Relaxed structures from a DFT study of interstitial H in amorphous In-Ga-Zn oxide (In:Ga:Zn = 2:3:1)

They can include metastable forms and reference structures, such as a clean host or a free molecule. Learned potentials proposed many of the starting structures, and made any amorphous part.

A periodic cell (Ga36HIn24O102Zn12, charge -1), relaxed in r2SCAN:
175
Lattice="13.1329 0 0 0 13.1329 0 0 0 13.1329" pbc="T T T"
O 3.901 2.003 0.333
O 9.589 3.711 0.343
Ga 5.214 9.088 0.255
O 12.534 8.934 0.374
Ga 9.988 1.888 0.491
Ga 4.005 12.028 0.511
O 0.499 0.057 0.645
In 7.443 3.717 0.614
O 10.378 11.598 0.592
O 6.99 8.668 0.675
Ga 12.862 1.673 0.862
O 11.868 5.16 0.88
In 8.384 10.298 0.926
Ga 7.146 13.101 0.882
O 3.492 5.125 1.084
O 8.258 1.45 1.247
Zn 2.551 6.807 1.184
In 12.117 7.224 1.302
O 2.094 10.646 1.275
O 5.013 10.716 1.304
O 9.824 6.856 1.448
O 0.881 2.968 1.495
O 11.224 1.046 1.686
O 3.781 8.323 1.679
Ga 10.066 4.966 1.752
Ga 4.385 1.488 2.018
O 5.87 3.151 1.958
O 3.417 12.979 2.001
O 7.54 11.76 2.14
Ga 11.121 12.283 2.111
O 5.776 6.234 2.231
O 0.839 6.395 2.182
Zn 13.091 4.516 2.435
In 1.351 12.362 2.401
O 5.954 0.561 2.454
O 8.352 4.501 2.481
Ga 2.889 9.678 2.606
O 9.397 9.851 2.711
O 12.568 11.283 2.717
In 4.488 4.568 2.846
Zn 9.745 8.046 3.082
In 7.207 2.135 3.231
O 3.528 2.63 3.212
Zn 4.843 7.651 3.173
In 5.626 11.613 3.188
O 11.158 4.882 3.315
O 11.79 8.109 3.324
O 1.401 8.898 3.501
O 9.941 12.452 3.555
O 0.841 0.847 3.683
In 7.293 5.899 3.656
Ga 1.777 2.385 3.755
Ga 1.558 7.058 3.782
Ga 12.801 9.731 3.795
O 3.279 6.37 3.908
O 4.107 10.185 3.857
O 1.027 3.999 4.021
Ga 8.782 10.941 4.045
O 8.937 2.16 4.237
O 8.632 7.279 4.384
O 1.85 11.687 4.42
Ga 10.157 0.857 4.531
O 5.656 4.808 4.545
Zn 11.784 6.553 4.521
O 6.963 10.551 4.507
O 11.468 2.185 4.876
In 10.142 3.855 4.92
O 5.632 7.738 4.937
O 4.718 12.561 4.892
O 6.146 2.275 5.079
O 0.513 6.472 5.144
O 8.213 4.703 5.439
Ga 3.43 11.288 5.357
Ga 1.362 0.061 5.462
O 12.594 10.148 5.525
O 2.416 1.729 5.618
Ga 5.969 9.42 5.616
In 4.49 1.274 5.678
Ga 1.014 4.787 5.675
In 4.418 6.051 5.747
O 9.62 10.63 5.685
Ga 6.677 3.793 6.046
O 10.957 5.636 5.952
Zn 9.098 6.375 6.052
O 10.363 0.219 6.257
In 11.476 11.602 6.333
O 4.36 10.035 6.432
O 2.666 4.563 6.519
O 13.043 0.34 6.563
Ga 11.548 1.738 6.69
Zn 8.826 9.297 6.659
O 2.549 12.29 6.849
O 0.092 3.646 6.854
O 5.629 4.952 7.071
O 10.394 3.357 7.173
O 3.419 7.159 7.165
O 6.961 9.361 7.189
Zn 1.846 2.731 7.261
O 9.346 7.679 7.367
O 7.421 2.641 7.491
Ga 3.625 8.894 7.63
O 4.712 1.358 7.756
In 11.869 4.964 7.792
O 0.461 6.301 7.979
O 1.859 9.289 7.983
Zn 1.446 11.156 8.019
Ga 8.91 3.437 8.253
O 12.609 11.532 8.291
In 2.541 5.654 8.372
O 11.591 1.374 8.469
O 8.311 5.16 8.496
Ga 13.038 0.248 8.63
Ga 6.187 1.93 8.721
Ga 0.782 7.986 8.678
O 1.43 1.472 8.753
In 6.269 5.526 8.932
In 3.406 0.328 9.034
Ga 9.025 6.829 8.955
Ga 6.577 9.007 8.95
O 4.728 8.893 9.13
O 10.791 5.976 9.218
O 2.485 3.792 9.377
O 7.199 7.342 9.452
O 5.909 3.557 9.604
O 12.549 8.737 9.611
O 4.315 5.835 9.694
O 2.011 12.052 9.744
O 4.721 11.937 9.774
O 7.002 0.71 9.926
O 9.268 2.748 9.936
O 1.895 7.032 9.982
Zn 12.257 10.742 10.046
O 12.518 3.544 10.13
O 9.787 8.159 10.085
O 7.516 10.191 10.062
Ga 1.117 2.779 10.174
Ga 4.184 3.783 10.241
Ga 11.446 7.388 10.197
O 12.577 0.258 10.503
O 4.191 1.788 10.496
In 11.185 1.851 10.464
In 3.807 7.801 10.701
Ga 9.119 9.671 10.828
Ga 3.483 10.99 10.786
O 10.42 10.98 10.797
Ga 8.055 1.803 10.965
O 2.526 9.465 11.007
In 6.361 11.768 11.043
Ga 1.052 6.478 11.54
O 12.319 6.528 11.562
In 1.039 12.911 11.744
O 1.488 1.965 11.756
H 9.107 6.282 11.775
O 5.045 10.181 11.831
O 13.104 10.965 11.8
O 9.585 1.09 11.879
O 4.177 4.259 11.99
O 1.155 4.726 12.029
Zn 9.739 12.321 11.997
Ga 5.072 1.643 12.096
In 12.181 4.411 12.098
O 6.803 2.402 12.175
O 2.935 12.112 12.197
O 4.76 7.402 12.469
O 7.865 11.946 12.535
O 11.758 2.394 12.633
O 9.379 9.169 12.597
In 1.268 9.61 12.723
O 1.799 7.562 12.758
Zn 11.398 10.243 12.772
O 5.544 13.076 12.841
O 6.796 5.471 12.878
Ga 4.981 5.632 13.027
In 8.254 7.177 13.001
In 2.436 3.44 13.101

A periodic cell (Ga36HIn24O102Zn12, charge -1), relaxed in HSE06:
175
Lattice="13.1329 0 0 0 13.1329 0 0 0 13.1329" pbc="T T T"
O 3.938 2.048 0.346
O 12.517 8.91 0.334
Ga 5.195 9.087 0.262
O 9.584 3.698 0.365
Ga 9.971 1.88 0.491
Ga 4.009 12.054 0.497
O 0.491 0.069 0.638
In 7.455 3.729 0.642
O 10.364 11.586 0.602
O 6.967 8.675 0.687
Ga 12.843 1.678 0.845
O 11.868 5.189 0.862
In 8.366 10.297 0.936
Ga 7.134 13.102 0.873
O 3.52 5.13 1.079
O 8.246 1.435 1.249
Zn 2.557 6.802 1.173
In 12.128 7.231 1.312
O 2.05 10.637 1.271
O 4.965 10.723 1.31
O 0.843 3.002 1.418
O 9.833 6.867 1.443
O 11.212 1.035 1.669
Ga 10.082 4.979 1.742
O 3.782 8.327 1.675
Ga 4.362 1.483 2.026
O 5.91 3.164 1.988
O 3.382 12.999 1.966
O 7.498 11.756 2.109
Ga 11.094 12.284 2.118
O 0.845 6.4 2.191
O 5.795 6.253 2.276
Zn 13.113 4.508 2.429
In 1.334 12.373 2.385
O 5.925 0.556 2.462
O 8.38 4.535 2.478
Ga 2.886 9.69 2.584
O 9.358 9.855 2.726
O 12.548 11.295 2.717
In 4.522 4.579 2.835
Zn 9.747 8.052 3.072
O 3.531 2.66 3.188
Zn 4.844 7.662 3.189
In 5.626 11.599 3.182
In 7.173 2.094 3.254
O 11.173 4.864 3.302
O 11.794 8.118 3.316
O 1.405 8.902 3.496
O 9.913 12.451 3.565
O 0.883 0.859 3.69
In 7.308 5.884 3.661
Ga 1.837 2.379 3.842
Ga 1.571 7.069 3.782
Ga 12.813 9.744 3.792
O 4.107 10.175 3.841
O 3.287 6.382 3.919
O 1.043 3.979 4.027
Ga 8.792 10.927 4.087
O 8.907 2.15 4.235
O 8.633 7.27 4.367
O 1.841 11.675 4.372
Zn 11.806 6.531 4.489
O 6.966 10.574 4.524
Ga 10.117 0.848 4.553
O 5.662 4.809 4.55
O 11.427 2.173 4.885
In 10.131 3.849 4.901
O 4.706 12.544 4.875
O 5.628 7.761 4.963
O 6.119 2.267 5.103
O 0.524 6.465 5.13
Ga 3.413 11.269 5.324
Ga 1.36 0.037 5.449
O 8.222 4.692 5.441
O 12.588 10.171 5.513
O 2.455 1.713 5.638
Ga 5.967 9.44 5.63
In 4.517 1.211 5.739
Ga 1.04 4.792 5.666
In 4.439 6.066 5.744
O 9.633 10.63 5.718
O 10.952 5.63 5.921
Ga 6.678 3.793 6.043
Zn 9.112 6.387 6.029
O 10.357 0.204 6.269
In 11.488 11.606 6.35
O 4.345 10.031 6.419
O 2.678 4.569 6.522
O 13.042 0.341 6.552
Ga 11.525 1.727 6.694
Zn 8.817 9.319 6.707
O 0.109 3.67 6.847
O 2.524 12.258 6.786
O 5.653 4.973 7.06
O 10.4 3.361 7.17
O 3.431 7.154 7.165
O 6.951 9.405 7.206
Zn 1.849 2.737 7.266
O 9.318 7.676 7.367
O 7.43 2.647 7.495
Ga 3.624 8.889 7.621
In 11.873 4.986 7.738
O 4.728 1.313 7.797
O 0.474 6.308 7.971
O 1.866 9.285 7.987
Zn 1.466 11.161 8.013
Ga 8.923 3.438 8.258
O 12.621 11.544 8.293
In 2.542 5.656 8.363
O 11.603 1.378 8.47
O 8.307 5.144 8.543
Ga 13.049 0.258 8.627
Ga 6.21 1.93 8.725
Ga 0.787 7.986 8.672
O 1.448 1.465 8.755
In 6.266 5.52 8.924
Ga 9.017 6.82 8.949
Ga 6.57 9.006 8.954
In 3.429 0.356 9.127
O 4.722 8.895 9.126
O 10.801 5.982 9.161
O 2.483 3.793 9.364
O 7.184 7.337 9.424
O 5.888 3.557 9.582
O 12.541 8.725 9.59
O 4.314 5.836 9.679
O 2.041 12.052 9.733
O 4.733 11.943 9.808
O 7.013 0.725 9.936
O 9.285 2.728 9.93
O 1.902 7.034 9.975
Zn 12.254 10.732 10.041
O 9.784 8.127 10.1
O 7.519 10.175 10.07
Ga 1.125 2.771 10.175
O 12.535 3.522 10.161
Ga 4.175 3.792 10.228
Ga 11.45 7.367 10.168
O 12.595 0.27 10.498
O 4.199 1.805 10.526
In 11.198 1.853 10.466
In 3.805 7.8 10.684
Ga 9.116 9.642 10.839
O 10.421 10.948 10.817
Ga 3.487 10.986 10.802
Ga 8.072 1.806 10.973
O 2.54 9.46 11.03
In 6.366 11.747 11.052
Ga 1.055 6.475 11.528
O 12.331 6.492 11.509
O 1.513 1.954 11.746
H 9.043 6.294 11.79
O 5.047 10.191 11.847
O 13.114 10.964 11.792
In 1.033 12.906 11.75
O 9.592 1.079 11.879
O 4.16 4.266 11.971
O 1.18 4.729 12.023
Zn 9.723 12.306 12.002
Ga 5.101 1.674 12.111
In 12.226 4.397 12.114
O 6.826 2.426 12.178
O 2.928 12.117 12.194
O 4.741 7.402 12.45
O 7.851 11.946 12.527
O 11.743 2.399 12.624
O 9.338 9.169 12.61
In 1.255 9.601 12.721
O 1.769 7.558 12.762
Zn 11.394 10.248 12.77
O 5.544 13.095 12.844
O 6.776 5.469 12.92
Ga 4.965 5.629 12.99
In 8.23 7.183 13.035
In 2.438 3.433 13.095

A periodic cell (Ga36HIn24O102Zn12, charge -1), relaxed in r2SCAN:
175
Lattice="13.1329 0 0 0 13.1329 0 0 0 13.1329" pbc="T T T"
O 3.906 2.097 0.243
Ga 5.046 9.306 0.332
O 9.62 3.728 0.381
Ga 10.016 1.859 0.469
Ga 3.938 12.268 0.547
O 0.503 0.007 0.615
In 7.467 3.673 0.558
In 7.518 7.146 0.575
O 10.297 11.514 0.64
O 12.592 9.204 0.651
Ga 7.112 0.011 0.866
Ga 12.831 1.595 0.887
O 3.653 5.156 0.961
O 11.79 5.354 1.004
In 8.29 10.294 1.012
O 8.249 1.488 1.185
Zn 2.731 6.831 1.174
In 12.592 7.285 1.16
O 6.568 8.877 1.343
O 4.871 10.936 1.342
O 2.085 10.688 1.378
O 0.899 2.889 1.531
O 11.193 0.964 1.716
O 9.253 6.693 1.695
O 3.833 8.411 1.656
Ga 10.005 4.963 1.841
O 5.849 3.205 1.872
O 3.317 0.094 1.988
Ga 4.424 1.674 1.971
O 7.5 11.829 2.117
O 1.027 6.301 2.198
O 6.182 6.334 2.173
Ga 11.068 12.221 2.159
O 5.946 0.665 2.431
Zn 13.016 4.569 2.435
In 1.324 12.38 2.441
O 8.306 4.261 2.582
Ga 2.933 9.715 2.674
O 9.34 9.779 2.738
In 4.618 4.717 2.779
O 12.543 11.295 2.809
Zn 5.378 7.975 2.904
Zn 9.878 8.005 3.101
In 7.273 2.255 3.195
O 3.521 2.788 3.16
In 5.644 11.722 3.207
O 11.877 8.006 3.268
Ga 1.708 2.456 3.354
O 11.093 4.843 3.389
O 1.461 8.856 3.497
O 9.871 12.382 3.578
O 0.847 0.898 3.668
In 7.566 5.914 3.746
O 3.42 6.331 3.791
Ga 1.702 7.017 3.783
Ga 12.83 9.656 3.767
O 0.95 3.978 3.949
O 4.162 10.246 3.894
Ga 8.81 10.861 4.121
O 8.914 2.096 4.356
O 5.826 4.911 4.46
O 6.985 10.638 4.53
O 1.892 11.761 4.468
Ga 10.101 0.766 4.574
Zn 11.906 6.491 4.554
O 8.825 7.352 4.593
O 5.726 7.84 4.8
O 11.467 2.048 4.911
O 4.758 12.621 4.916
O 6.162 2.378 5.019
In 10.227 3.761 5.001
O 0.65 6.439 5.138
Ga 1.376 0.165 5.439
Ga 3.471 11.361 5.401
O 8.354 4.72 5.528
O 12.655 10.026 5.515
In 4.513 1.378 5.598
Ga 1.159 4.721 5.595
In 4.535 6.158 5.624
Ga 5.979 9.48 5.59
O 2.475 1.699 5.67
O 9.693 10.46 5.693
Ga 6.746 3.841 6.012
O 11.163 5.546 6.041
Zn 9.373 6.324 6.172
O 10.348 0.058 6.268
In 11.522 11.472 6.322
O 2.823 4.614 6.416
O 4.406 10.091 6.456
O 13.04 0.228 6.556
Zn 8.847 9.073 6.56
Ga 11.524 1.557 6.702
O 0.273 3.568 6.762
O 2.589 12.251 6.944
O 5.735 5.058 6.984
O 3.494 7.213 7.062
O 7.002 9.259 7.133
O 10.454 3.296 7.213
Zn 1.972 2.704 7.263
O 7.453 2.663 7.46
O 9.534 7.636 7.536
Ga 3.628 8.925 7.602
O 4.769 1.309 7.693
In 12.099 4.743 7.851
O 0.545 6.25 7.996
O 1.869 9.241 8.049
Zn 1.418 11.1 8.035
Ga 8.943 3.417 8.248
In 2.626 5.683 8.273
O 12.585 11.464 8.323
O 11.523 1.235 8.478
Ga 13.019 0.184 8.648
O 1.447 1.345 8.716
Ga 6.232 1.871 8.653
O 8.347 5.129 8.674
Ga 0.78 7.928 8.712
In 3.41 0.177 8.844
In 6.243 5.496 8.904
Ga 6.556 9.046 8.897
Ga 8.897 6.85 9.03
O 4.716 8.977 9.113
O 2.507 3.723 9.169
O 10.93 5.879 9.316
O 7.116 7.358 9.42
O 5.854 3.515 9.496
O 12.44 8.715 9.459
O 4.321 5.93 9.604
O 12.608 3.539 9.765
O 4.73 11.892 9.764
O 2.033 11.963 9.766
O 7.028 0.669 9.886
O 9.28 2.713 9.92
Ga 1.115 2.731 10.024
H 10.795 5.211 10.035
O 7.539 10.169 10.022
Ga 4.127 3.563 10.09
O 1.882 7.021 10.065
Zn 12.201 10.663 10.054
Ga 11.438 7.465 10.307
O 4.184 1.675 10.422
O 9.669 7.877 10.39
O 12.55 0.246 10.521
In 11.249 1.942 10.459
In 3.861 7.805 10.644
Ga 3.48 10.986 10.806
Ga 8.09 1.744 10.939
Ga 8.923 9.439 11.024
In 6.377 11.764 11.006
O 10.377 10.634 11.088
O 2.599 9.421 11.159
O 1.491 1.99 11.644
Ga 1.019 6.459 11.602
O 12.32 6.839 11.749
O 0.026 10.951 11.734
In 1.062 12.941 11.691
O 3.983 4.275 11.754
O 5.093 10.187 11.839
O 9.602 1.025 11.862
Ga 5.071 1.644 12.024
Zn 9.695 12.247 12.003
O 6.798 2.429 12.079
O 0.921 4.73 12.14
In 11.785 4.514 12.152
O 2.907 12.095 12.221
O 4.793 7.389 12.442
O 7.829 11.922 12.53
O 11.764 2.347 12.694
O 6.775 5.419 12.718
Ga 4.915 5.546 12.71
O 8.554 8.819 12.704
In 1.321 9.679 12.81
Zn 11.578 10.44 12.82
O 5.532 13.128 12.814
In 2.346 3.451 13.001
O 1.547 7.551 12.979

A periodic cell (Ga36HIn24O102Zn12, charge -1), relaxed in HSE06:
175
Lattice="13.1329 0 0 0 13.1329 0 0 0 13.1329" pbc="T T T"
O 3.92 2.137 0.234
Ga 5.04 9.321 0.347
O 9.608 3.706 0.421
Ga 10.009 1.843 0.47
O 0.51 0.015 0.61
In 7.468 3.67 0.569
In 7.513 7.147 0.595
Ga 3.94 12.28 0.55
O 12.604 9.21 0.67
O 10.293 11.496 0.651
Ga 7.1 0.012 0.874
Ga 12.815 1.587 0.871
O 3.671 5.168 0.956
O 11.781 5.373 1.007
In 8.283 10.293 1.027
In 12.6 7.286 1.127
O 8.238 1.479 1.187
Zn 2.738 6.838 1.159
O 6.563 8.878 1.335
O 2.072 10.694 1.38
O 4.853 10.948 1.361
O 0.887 2.885 1.5
O 9.265 6.687 1.642
O 11.186 0.944 1.712
O 3.836 8.424 1.658
O 5.86 3.209 1.883
Ga 9.999 4.964 1.85
O 3.299 0.12 1.964
Ga 4.42 1.686 1.959
O 7.475 11.823 2.108
O 1.026 6.323 2.185
O 6.19 6.346 2.19
Ga 11.056 12.215 2.167
O 5.932 0.669 2.442
Zn 13.021 4.582 2.404
In 1.323 12.39 2.438
O 8.299 4.262 2.585
Ga 2.932 9.729 2.67
In 4.613 4.72 2.771
O 9.315 9.772 2.755
O 12.541 11.303 2.804
Zn 5.372 7.972 2.919
O 3.505 2.815 3.112
Zn 9.876 7.99 3.063
In 7.253 2.25 3.203
In 5.65 11.715 3.218
Ga 1.701 2.474 3.286
O 11.874 8.005 3.256
O 11.082 4.825 3.391
O 1.464 8.868 3.495
O 9.864 12.366 3.591
O 0.87 0.916 3.658
In 7.551 5.875 3.75
Ga 12.824 9.652 3.747
O 3.419 6.344 3.786
Ga 1.701 7.031 3.768
O 0.954 3.983 3.918
O 4.155 10.257 3.893
Ga 8.822 10.838 4.157
O 8.895 2.085 4.348
O 5.805 4.911 4.454
Zn 11.91 6.471 4.538
O 8.837 7.28 4.526
O 6.993 10.64 4.549
O 1.906 11.793 4.467
Ga 10.072 0.756 4.584
O 5.72 7.853 4.82
O 11.429 2.038 4.93
O 4.778 12.603 4.928
O 6.145 2.386 5.03
In 10.218 3.758 5.01
O 0.653 6.433 5.112
Ga 1.381 0.191 5.427
Ga 3.471 11.361 5.406
O 8.352 4.7 5.537
O 12.639 10.043 5.488
In 4.546 1.335 5.641
Ga 1.184 4.723 5.561
In 4.535 6.161 5.617
Ga 5.984 9.486 5.611
O 2.522 1.674 5.695
O 9.702 10.468 5.733
Ga 6.75 3.834 6.027
O 11.155 5.54 6.04
Zn 9.378 6.349 6.141
O 10.343 0.038 6.266
In 11.55 11.485 6.325
O 2.836 4.632 6.396
O 13.04 0.231 6.543
O 4.396 10.073 6.451
Ga 11.492 1.539 6.716
O 0.294 3.59 6.726
Zn 8.85 9.165 6.704
O 5.756 5.078 6.971
O 2.61 12.231 6.957
O 3.506 7.207 7.062
Zn 1.968 2.704 7.246
O 10.457 3.29 7.221
O 6.987 9.309 7.175
O 7.454 2.661 7.477
O 9.489 7.63 7.537
Ga 3.627 8.914 7.605
O 4.799 1.266 7.716
In 12.121 4.739 7.831
O 0.569 6.246 7.983
Zn 1.436 11.093 8.05
O 1.871 9.227 8.055
Ga 8.948 3.415 8.259
In 2.63 5.676 8.256
O 12.601 11.476 8.329
O 11.496 1.195 8.483
Ga 13.022 0.195 8.65
O 1.47 1.323 8.694
Ga 6.241 1.865 8.677
O 8.34 5.114 8.705
Ga 0.78 7.917 8.711
In 3.422 0.155 8.844
In 6.23 5.496 8.893
Ga 6.536 9.034 8.929
Ga 8.893 6.829 9.039
O 2.526 3.714 9.146
O 4.7 8.962 9.127
O 10.963 5.882 9.301
O 7.109 7.343 9.409
O 12.425 8.7 9.426
O 5.842 3.522 9.478
O 4.31 5.94 9.583
O 12.651 3.492 9.653
O 4.74 11.888 9.787
O 2.053 11.961 9.777
O 7.036 0.67 9.906
O 9.287 2.68 9.912
Ga 1.135 2.712 9.993
H 10.871 5.219 10.034
O 7.532 10.148 10.048
Zn 12.205 10.637 10.047
Ga 4.126 3.557 10.088
O 1.862 7.021 10.073
Ga 11.437 7.456 10.305
O 4.208 1.677 10.423
In 11.275 1.991 10.448
O 9.667 7.868 10.385
O 12.588 0.301 10.52
In 3.825 7.791 10.644
Ga 3.484 10.992 10.828
Ga 8.107 1.734 10.953
Ga 8.925 9.423 11.041
In 6.379 11.753 11.019
O 10.374 10.62 11.094
O 2.611 9.428 11.187
O 1.518 1.995 11.617
Ga 0.995 6.457 11.612
O 3.982 4.292 11.738
O 0.027 10.95 11.73
In 1.069 12.946 11.692
O 12.335 6.949 11.773
O 9.6 1.011 11.871
O 5.093 10.211 11.868
Ga 5.084 1.656 12.027
Zn 9.683 12.234 12.015
O 6.812 2.442 12.079
In 11.664 4.531 12.147
O 0.91 4.738 12.145
O 2.907 12.109 12.229
O 4.775 7.384 12.421
O 7.817 11.918 12.536
O 11.744 2.33 12.701
Ga 4.916 5.551 12.703
O 8.548 8.824 12.72
O 5.532 0.012 12.828
O 6.772 5.423 12.752
In 1.314 9.68 12.814
Zn 11.584 10.434 12.825
In 2.338 3.458 12.962
O 1.554 7.56 12.973

A periodic cell (Ga36HIn24O102Zn12, charge -1), relaxed in r2SCAN:
175
Lattice="13.1329 0 0 0 13.1329 0 0 0 13.1329" pbc="T T T"
In 2.429 3.438 0.042
O 12.467 8.935 0.211
O 9.516 3.689 0.302
Ga 5.033 9.267 0.306
O 3.884 1.988 0.369
Ga 9.964 1.869 0.455
In 7.533 7.115 0.545
Ga 3.982 12.326 0.485
O 0.526 0.179 0.6
In 7.421 3.612 0.707
O 10.265 11.559 0.694
Ga 12.796 1.737 0.839
O 11.683 5.395 0.798
In 8.226 10.241 0.845
Ga 7.109 13.093 0.898
O 3.671 5.128 1.022
O 8.262 1.39 1.189
Zn 2.733 6.791 1.172
In 12.51 7.262 1.318
O 6.546 8.819 1.291
O 1.984 10.696 1.273
O 4.79 10.902 1.297
O 0.754 3.097 1.385
O 11.185 1.016 1.642
O 3.835 8.385 1.627
Ga 10.085 4.796 1.747
O 9.079 6.414 1.82
O 5.868 3.117 2.035
Ga 4.463 1.659 2.09
O 6.156 6.241 2.141
O 7.461 11.705 2.126
O 3.397 13.122 2.055
O 1.02 6.208 2.172
Ga 11.006 12.32 2.227
In 1.338 12.485 2.322
O 5.969 0.595 2.444
Ga 2.903 9.727 2.519
Zn 13.095 4.474 2.562
O 9.109 9.569 2.558
O 12.546 11.343 2.611
O 8.386 3.925 2.687
In 4.629 4.671 2.868
Zn 5.374 7.881 2.872
O 11.211 4.278 3.127
O 11.636 7.599 3.141
Zn 9.772 7.907 3.136
O 3.522 2.794 3.203
In 5.393 11.793 3.162
O 1.414 8.813 3.287
In 7.455 1.996 3.389
In 7.647 5.689 3.589
Ga 1.733 7.012 3.703
Ga 8.425 10.818 3.731
O 9.822 12.207 3.658
O 1.041 0.84 3.832
O 3.458 6.348 3.753
Ga 0.127 10.112 3.882
O 3.972 10.293 3.869
Ga 1.951 2.409 4.079
O 0.975 3.939 4.17
O 1.518 11.366 4.271
O 5.893 4.946 4.51
O 6.688 10.783 4.469
O 8.617 7.231 4.588
Ga 9.275 0.619 4.739
O 5.586 7.974 4.767
O 4.385 12.738 4.806
Zn 12.101 7.381 5.013
O 10.733 1.834 5.116
O 6.195 2.378 5.13
In 10.602 3.864 5.054
O 0.782 6.641 5.183
O 12.237 9.418 5.226
O 9.163 10.046 5.268
Ga 3.21 11.373 5.292
O 12.224 12.402 5.361
Ga 0.847 12.949 5.435
O 8.554 4.506 5.48
Ga 5.723 9.631 5.534
Ga 1.282 4.938 5.683
In 4.587 6.265 5.664
In 10.844 10.994 5.691
In 4.534 1.387 5.758
O 2.615 2.076 5.788
O 11.27 5.745 5.892
Ga 6.81 3.893 6.03
Zn 9.347 6.198 6.134
Zn 8.3 8.605 6.099
O 9.781 12.829 6.318
O 2.976 4.946 6.383
Ga 11.386 0.703 6.461
O 4.232 10.282 6.455
O 2.174 12.256 6.614
O 0.125 0.986 6.776
O 0.347 3.999 6.968
O 5.923 5.217 6.975
O 6.757 9.258 7.05
Zn 1.409 2.434 7.216
O 3.715 7.341 7.25
O 9.42 7.669 7.326
O 7.545 2.695 7.504
O 10.571 3.58 7.489
Ga 3.674 9.077 7.686
O 4.824 1.236 7.809
H 10.997 2.692 7.794
In 12.098 5.207 7.856
O 0.613 6.559 8.025
O 1.912 9.426 8.072
Zn 1.362 11.263 8.092
O 11.293 1.324 8.333
In 2.664 5.79 8.294
Ga 8.923 3.558 8.372
O 12.635 11.704 8.409
Ga 12.947 0.405 8.683
Ga 6.28 1.941 8.686
O 8.361 5.245 8.657
In 6.313 5.635 8.922
Ga 0.904 8.153 8.874
Ga 6.614 9.111 8.861
O 1.427 1.519 8.968
Ga 9.091 6.928 8.95
In 3.436 0.448 9.168
O 10.893 6.115 9.19
O 4.774 9.125 9.187
O 2.497 3.961 9.384
O 7.245 7.471 9.405
O 5.892 3.6 9.458
O 4.41 5.905 9.742
O 12.596 8.864 9.726
O 4.737 12.001 9.813
O 2.09 12.093 9.76
O 7.053 0.736 9.925
O 9.26 2.843 10.037
O 7.568 10.27 9.981
O 12.52 3.591 10.146
Ga 4.195 3.818 10.143
O 2.049 7.118 10.061
Zn 12.174 10.853 10.088
Ga 1.168 2.955 10.232
Ga 11.524 7.474 10.255
O 9.794 8.053 10.283
O 12.483 0.366 10.533
O 4.204 1.86 10.508
In 11.144 1.935 10.46
In 3.98 7.908 10.687
Ga 3.488 11.048 10.806
Ga 8.064 1.814 11.002
Ga 8.957 9.502 10.957
In 6.393 11.805 10.991
O 2.585 9.491 11.105
O 10.373 10.732 11.116
O 12.453 6.524 11.495
Ga 1.172 6.508 11.561
In 1.046 13.034 11.691
O 1.497 2.042 11.777
O 5.088 10.175 11.823
O 0.006 11.111 11.811
O 9.579 1.035 11.857
O 4.229 4.113 11.934
O 1.234 4.742 12.018
Zn 9.688 12.278 12.047
Ga 5.066 1.784 12.113
O 6.802 2.472 12.155
In 12.239 4.471 12.152
O 2.926 12.211 12.185
O 4.854 7.369 12.466
O 7.812 11.897 12.546
O 11.695 2.465 12.623
O 8.516 8.748 12.584
In 1.245 9.66 12.715
O 5.562 0.038 12.807
O 6.832 5.364 12.768
Ga 4.985 5.535 12.81
O 1.663 7.572 12.938
Zn 11.577 10.514 12.923
